Relaxed structures: amorphous Zr55Si37La8 oxide

A learned potential made each cell by melting and quenching, and DFT then relaxed it at 0 K.

A cell of the glass, with its volume free (La2O67Si13Zr19), relaxed in r2SCAN+rVV10:
101
Lattice="10.8675 0 0 0 10.8675 0 0 0 10.8675" pbc="T T T"
O 8.938 4.18 0.24
La 5.136 7.336 0.229
O 6.93 1.919 0.413
O 1.144 3.447 0.616
O 0.774 6.628 0.668
Zr 2.534 2.064 1.001
O 6.077 9.449 1.004
O 10.164 9.193 1.073
O 10.519 1.139 1.278
Zr 8.051 8.974 1.313
O 4.465 2.566 1.435
O 3.46 8.056 1.399
Zr 5.669 0.576 1.565
O 3.597 0.223 1.821
O 6.58 4.462 1.799
O 8.888 7.294 2.191
O 7.691 0.233 2.257
Zr 0.029 7.255 2.384
O 6.155 6.944 2.614
Zr 3.16 9.407 2.732
Si 10.532 1.127 2.879
O 9.857 5.143 2.904
Zr 7.822 5.726 2.901
O 1.304 1.009 3.136
Zr 5.241 3.421 3.118
O 3.685 4.71 3.091
O 1.211 8.753 3.111
O 9.854 2.505 3.403
O 1.253 3.746 3.402
O 5.67 1.479 3.463
O 7.648 9.04 3.597
O 9.795 10.751 3.636
O 1.478 6.298 3.718
O 4.96 9.554 3.699
Si 8.176 10.56 3.697
Si 10.533 3.933 3.753
Si 2.298 4.906 3.881
O 6.922 4.334 4.18
Zr 5.843 7.872 4.379
Si 1.801 0.798 4.718
O 10.273 7.648 4.721
O 7.777 6.792 4.824
O 2.424 10.158 4.852
O 3.086 1.769 4.97
O 3.458 7.613 5.025
O 7.681 0.241 5.163
Zr 1.417 8.178 5.152
O 10.377 4.34 5.303
O 5.015 3.367 5.422
O 2.622 4.619 5.475
La 5.105 0.401 5.597
O 0.521 1.203 5.579
Si 6.161 4.501 5.602
O 5.436 5.963 5.682
Si 8.993 7.467 5.692
O 5.696 8.845 6.216
O 8.465 8.865 6.439
Zr 3.537 6.281 6.575
Si 8.182 10.477 6.625
Zr 3.128 2.907 6.728
O 7.268 4.185 6.688
O 1.499 6.573 6.661
O 0.684 8.995 6.835
Zr 0.145 5.052 7.01
O 9.313 6.526 7.014
O 9.396 0.382 7.278
O 6.895 0.013 7.538
O 2.288 1.079 7.506
O 1.158 3.318 7.509
Zr 0.296 1.306 7.618
O 4.631 1.864 7.613
Si 5.189 8.697 7.757
O 3.747 4.603 7.926
O 9.574 3.857 8.045
O 4.232 9.966 8.027
Si 7.988 4.072 8.088
O 4.279 7.38 8.064
Si 0.494 8.811 8.414
O 6.469 8.428 8.731
O 7.35 2.801 8.9
Zr 8.183 7.374 8.892
O 0.642 10.356 8.927
Zr 3.587 0.741 9.04
O 7.628 5.365 9.014
O 9.892 8.395 8.992
O 0.423 5.433 9.224
O 1.543 7.852 9.246
Zr 7.078 0.812 9.454
O 10.359 1.754 9.531
Si 3.793 4.455 9.576
O 3.319 2.929 9.898
Si 1.404 6.445 10.071
O 5.275 0.452 10.176
Zr 10.572 3.65 10.199
O 5.237 4.838 10.201
O 2.878 5.717 10.157
O 8.39 10.475 10.38
O 2.168 0.687 10.544
Zr 10.405 10.713 10.65
Zr 6.995 3.845 10.819
O 7.698 7.455 10.8

A cell of the glass, with its volume free (La2O67Si13Zr19), relaxed in r2SCAN+rVV10:
101
Lattice="10.9199 0 0 0 10.9199 0 0 0 10.9199" pbc="T T T"
O 9.395 5.995 0.036
O 4.359 8.603 0.007
Si 10.239 9.371 0.032
Zr 8.858 1.527 0.132
O 8.499 3.468 0.097
O 8.71 8.846 0.139
Zr 5.936 9.817 0.222
O 7.024 0.887 0.362
Zr 5.045 1.853 0.674
O 2.194 10.336 0.781
Si 9.097 4.711 0.93
Si 1.767 1.001 0.971
Zr 5.974 5.168 0.982
O 4.14 5.809 1.14
Si 2.546 5.982 1.14
O 2.073 7.561 1.113
O 3.071 1.899 1.44
O 6.428 7.181 1.42
O 10.716 9.336 1.608
O 4.923 0.02 1.737
O 10.453 4.246 1.668
O 9.57 1.258 2.003
O 7.914 5.022 2.017
O 5.606 3.335 2.064
O 6.973 9.532 2.225
O 1.999 5.139 2.418
O 1.067 0.796 2.476
Zr 1.675 9.079 2.55
Si 0.596 4.511 2.846
Si 6.567 7.971 2.796
Si 10.533 1.709 3.277
O 0.795 2.953 3.378
La 9.199 9.649 3.429
Zr 5.734 10.693 3.549
O 7.898 7.607 3.642
Zr 2.704 1.607 3.69
O 5.239 8.413 3.656
O 2.419 7.653 3.805
O 10.872 5.59 3.866
O 2.867 10.285 3.861
O 4.742 1.509 3.957
O 7.571 0.612 4.146
O 9.358 2.695 4.06
Zr 5.224 3.587 4.084
O 5.857 5.497 4.064
O 0.342 8.947 4.176
La 8.489 5.315 4.308
O 10.558 0.534 4.44
O 3.173 3.497 4.373
O 7.058 3.179 4.843
Si 8.135 1.967 4.879
Zr 1.071 6.956 5.197
Zr 3.651 8.749 5.326
O 5.529 10.069 5.444
O 1.951 1.58 5.558
O 3.494 6.739 5.8
O 9.919 7.17 5.794
Zr 1.075 10.487 5.753
Zr 5.373 6.115 6.001
O 4.767 4.109 6.191
O 1.115 4.82 6.201
O 7.475 6.375 6.186
O 1.683 8.523 6.257
O 8.528 1.725 6.433
Zr 2.721 3.327 6.439
O 7.913 9.004 6.353
O 3.141 10.467 6.424
Si 8.586 7.493 6.66
Si 6.383 9.496 6.714
O 5.472 8.111 6.91
O 9.532 4.053 7.236
O 0.029 10.822 7.312
Si 0.207 4.294 7.485
O 3.994 2.178 7.69
Si 8.579 2.749 7.707
O 0.901 2.82 7.779
O 6.087 10.609 7.819
O 5.261 5.772 8.02
Zr 4.079 0.159 8.134
O 7.096 3.249 8.075
O 8.844 7.355 8.231
Zr 5.195 3.785 8.404
O 3.011 4.443 8.365
O 3.773 9.058 8.545
O 0.561 5.368 8.649
Zr 0.43 1.052 8.879
O 9.345 1.983 8.929
O 2.158 0.007 9.117
Zr 4.929 7.491 9.086
Si 2.089 5.456 9.253
O 2.81 6.922 9.287
O 6.553 8.591 9.577
Zr 8.124 7.204 10.036
O 0.396 8.632 10.016
O 4.782 0.422 10.121
O 6.51 5.943 10.126
Zr 2.398 8.97 10.082
O 10.07 10.876 10.307
O 5.188 3.515 10.405
O 0.875 1.775 10.825
O 1.946 5.102 10.822

A cell of the glass, with its volume free (La2O67Si13Zr19), relaxed in r2SCAN+rVV10:
101
Lattice="10.8623 0 0 0 10.8623 0 0 0 10.8623" pbc="T T T"
Zr 4.389 2.334 0.011
Zr 5.488 8.795 0.169
O 10.394 9.062 0.236
O 2.813 3.794 0.53
O 10.03 6.455 0.545
O 2.857 1.231 0.737
O 8.186 0.702 0.763
O 5.096 4.357 0.76
O 0.134 0.557 1.108
O 8.073 4.378 1.107
O 3.439 6.559 1.13
O 5.355 0.937 1.213
Si 10.652 7.815 1.188
Zr 1.177 2.613 1.254
O 3.927 9.02 1.285
Si 3.649 4.981 1.359
O 7.06 9.135 1.549
Si 9.541 0.874 1.674
O 1.204 7.455 1.88
O 9.788 2.509 1.988
Si 2.787 7.981 2.056
O 0.882 4.321 2.295
Si 8.484 3.476 2.358
Zr 3.426 0.259 2.518
O 9.636 8.211 2.495
Si 8 8.261 2.557
Zr 6.75 0.538 2.682
O 7.453 6.731 2.719
O 2.182 9.534 2.742
O 7.332 2.448 2.755
O 9.014 0.132 2.998
O 1.892 1.738 2.986
O 3.53 4.631 2.958
O 3.391 7.504 3.531
O 5.19 10.163 3.478
O 4.831 1.782 3.592
O 8.712 4.486 3.687
O 6.059 4.926 3.79
Si 7.506 5.584 3.921
Zr 1.648 4.755 4.048
O 7.764 8.944 4.007
Zr 4.707 3.6 4.505
La 5.554 7.869 4.488
Zr 9.703 9.65 4.545
O 3.068 0.189 4.745
O 7.071 0.745 4.845
O 0.388 10.817 4.827
O 0.295 3.358 4.865
O 2.79 3.401 5.033
Zr 1.51 1.626 5.069
La 2.16 8.813 5.146
Zr 4.996 0.436 5.347
O 7.486 6.378 5.329
O 10.712 8.244 5.424
O 1.454 6.157 5.519
O 9.181 1.735 5.905
O 6.012 9.633 6.012
O 5.185 2.316 6.08
Si 7.949 0.789 6.196
Zr 9.697 3.617 6.215
O 4.121 7.699 6.276
O 4.886 4.725 6.45
O 8.757 10.172 6.422
O 9.671 5.611 6.508
O 2.101 1.472 6.977
O 7.688 3.982 6.98
Zr 0.308 6.896 7.036
O 4.262 0.003 7.316
Zr 7.88 6.097 7.41
O 7.048 1.171 7.516
Zr 4.538 6.305 7.641
O 1.756 8.332 7.619
Zr 5.941 3.222 7.7
O 6.378 7.447 7.679
O 9.225 7.852 7.653
O 10.747 3.315 7.831
Zr 5.697 9.411 7.933
Si 9.134 9.44 7.925
Si 3.128 0.943 8.095
O 10.412 10.168 8.55
O 5.969 5.073 8.729
O 7.777 9.789 8.738
O 4.002 2.171 8.824
O 2.897 6.343 8.759
O 0.178 6.204 8.925
Si 2.6 7.956 8.998
O 4.262 8.372 9.078
O 2.492 10.808 9.152
O 9.124 1.92 9.345
Si 10.519 2.755 9.322
O 8.53 5.546 9.405
Zr 7.474 0.9 9.717
O 6.35 2.622 9.801
O 5.754 10.426 9.83
O 0.815 1.866 9.993
Si 10.074 5.594 10.038
Zr 0.784 10.395 10.144
O 1.863 8.572 10.266
O 10.491 4.037 10.376
Zr 6.779 5.131 10.647
O 6.281 6.996 10.825

A cell of the glass, with its volume free (La4O66Si12Zr18), relaxed in r2SCAN+rVV10:
100
Lattice="11.0165 0 0 0 11.0165 0 0 0 11.0165" pbc="T T T"
O 4.749 1.917 0.179
O 6.445 10.319 0.228
Zr 6.687 1.259 0.545
O 8.103 2.704 0.535
O 2.146 2.022 0.59
O 4.964 5.184 0.618
Zr 6.849 6.055 1.023
Si 10.536 0.072 1.284
Si 3.6 5.832 1.262
O 8.926 10.843 1.318
O 6.096 7.928 1.441
Zr 7.847 9.107 1.444
Zr 9.768 3.327 1.553
O 10.768 1.639 1.716
La 2.462 9.095 1.712
O 1.153 7.048 1.767
O 8.551 6.993 1.841
O 2.476 4.823 1.965
O 10.983 4.792 2.205
O 0.401 10.153 2.232
O 3.855 7.017 2.315
O 6.766 1.167 2.531
Zr 2.325 2.263 2.635
Si 1.199 5.744 2.722
O 2.852 0.4 2.987
O 6.435 5.605 2.963
O 8.267 3.395 3.091
O 9.91 8.409 3.336
Si 8.726 7.345 3.434
O 3.908 2.971 3.532
Zr 5.486 7.648 3.536
O 7.454 8.407 3.567
Si 7.562 1.976 3.665
O 4.499 9.33 3.689
O 0.986 2.58 4.108
O 1.962 8.888 4.148
O 1.365 5.944 4.303
O 8.959 6.074 4.402
O 8.729 1.207 4.464
Zr 7.303 4.704 4.625
O 6.487 2.677 4.686
Zr 10.924 9.426 4.663
Zr 3.251 10.513 4.838
O 4.131 6.761 5.045
O 0.988 0.061 5.057
O 6.597 6.718 5.345
Si 1.157 1.636 5.412
Zr 4.403 2.81 5.422
O 5.014 0.305 5.641
Zr 2.222 7.437 5.607
O 2.761 1.476 5.766
O 5.518 4.58 5.85
O 8.688 3.782 5.936
O 0.273 7.867 5.871
Si 5.26 6.176 6.074
O 9.472 9.91 6.098
O 2.963 3.967 6.345
Zr 8.95 1.83 6.42
La 10.324 5.595 6.472
O 0.075 2.006 6.557
O 2.995 9.236 6.648
O 7.353 0.725 6.975
Si 5.768 0.566 7.06
O 5.198 2.119 7.336
O 2.109 6.29 7.311
O 9.191 7.449 7.37
Si 9.081 9.09 7.425
Si 2.433 4.725 7.647
O 4.979 6.613 7.559
O 7.559 9.147 8.053
O 1.004 4.27 8.291
O 5.178 10.621 8.287
O 9.269 2.24 8.448
O 9.002 5.061 8.382
O 1.313 10.884 8.486
O 10.053 9.594 8.645
Zr 3.129 9.788 8.651
O 3.569 4.538 8.839
La 0.512 2.108 9.078
O 3.141 1.789 9.233
Zr 5.01 2.879 9.176
O 6.19 4.486 9.283
Zr 8.603 6.823 9.324
Si 0.399 9.888 9.435
Zr 4.679 6.218 9.485
O 4.371 8.368 9.464
O 6.768 1.955 9.579
Zr 8.229 3.571 9.604
Zr 6.315 9.128 9.594
O 1.55 8.784 9.75
O 6.494 7.006 9.935
O 10.368 7.146 9.969
O 10.386 3.603 10.637
La 0.704 5.712 10.644
O 8.176 8.549 10.635
O 0.01 10.877 10.716
Si 3.283 1.248 10.768
O 3.016 6.409 10.85
O 3.285 10.657 10.779
O 8.318 5.298 10.896

A cell of the glass, with its volume free (La2O67Si13Zr19), relaxed in r2SCAN+rVV10:
101
Lattice="10.9225 0 0 0 10.9225 0 0 0 10.9225" pbc="T T T"
O 9.998 8.564 0.219
O 6.936 8.124 0.278
O 4.212 8.32 0.287
O 8.417 1.499 0.599
O 1.639 9.631 0.892
La 8.616 4.126 0.985
Zr 1.281 0.798 1.099
O 1.811 3.131 1.212
O 3.272 5.553 1.156
Si 0.163 9.054 1.309
Zr 2.733 7.627 1.494
O 5.683 6.487 1.736
Si 7.044 7.346 1.693
O 10.466 10.432 1.944
O 4.91 0.544 2.039
O 10.615 2.213 1.985
O 8.39 6.444 1.959
O 10.703 4.866 2.082
Si 0.644 3.507 2.305
O 0.629 7.801 2.255
Zr 9.097 0.876 2.628
O 6.25 4.045 2.727
Zr 4.583 5.26 2.777
O 6.959 8.501 2.81
O 1.94 0.739 3.083
O 8.243 2.626 3.19
Zr 10.077 6.676 3.234
O 3.227 8.904 3.198
Zr 3.841 10.811 3.45
O 3.008 6.435 3.54
O 9.676 8.55 3.728
O 1.126 3.406 3.847
O 7.855 10.694 3.828
Si 6.927 3.189 3.892
Si 6.899 9.407 4.129
O 3.763 3.866 4.266
O 5.524 6.425 4.349
O 10.231 0.887 4.354
O 5.829 2.124 4.478
O 5.31 9.64 4.47
O 0.425 6.081 4.733
Zr 4.018 7.769 4.838
O 8.841 6.22 4.874
O 3.441 1.274 5.038
Zr 1.19 1.475 4.986
Si 4.366 2.62 5.096
Zr 9.938 9.832 5.146
O 7.405 4.101 5.194
Zr 1.944 4.883 5.294
O 7.517 8.624 5.415
O 0.995 10.473 5.659
Zr 7.018 6.412 5.775
O 3.451 5.987 6.13
O 1.618 3.047 6.287
O 10.747 8.343 6.388
O 3.141 8.56 6.491
O 4.682 2.996 6.618
Zr 10.094 6.445 6.553
Si 7.967 3.81 6.743
O 8.872 10.552 6.737
O 5.557 7.593 6.767
O 7.927 2.167 6.867
O 6.283 10.77 7.008
O 9.445 4.34 7.055
O 0.851 5.294 7.086
O 10.519 1.746 7.214
O 8.236 7.056 7.242
Si 9.092 1.052 7.444
Zr 1.44 9.358 7.379
Zr 5.812 1.632 7.537
O 6.823 4.719 7.464
Zr 7.067 9.038 7.608
Zr 3.887 6.883 7.867
Zr 0.416 3.52 8.045
O 2.113 0.14 8.136
O 1.97 7.408 8.435
O 4.333 1.177 8.791
O 3.765 5.09 8.937
O 0.118 9.465 8.881
O 8.694 0.848 8.996
O 10.368 6.985 9.041
O 8.43 8.943 9.041
O 2.045 2.655 9.104
Si 2.748 1.169 9.154
O 6.501 2.587 9.162
O 5.462 6.831 9.344
O 5.722 9.394 9.252
Zr 5.833 4.561 9.418
Si 0.993 6.597 9.496
Si 9.889 8.557 9.511
O 1.048 4.966 9.598
O 9.817 3.122 9.803
Si 9.476 1.577 10.227
Si 5.567 8.165 10.309
O 10.882 0.86 10.536
Zr 2.819 4.208 10.602
O 7.191 5.068 10.627
O 2.898 0.868 10.759
O 4.649 3.419 10.826
La 5.491 1.113 10.884
O 1.489 7.102 10.911
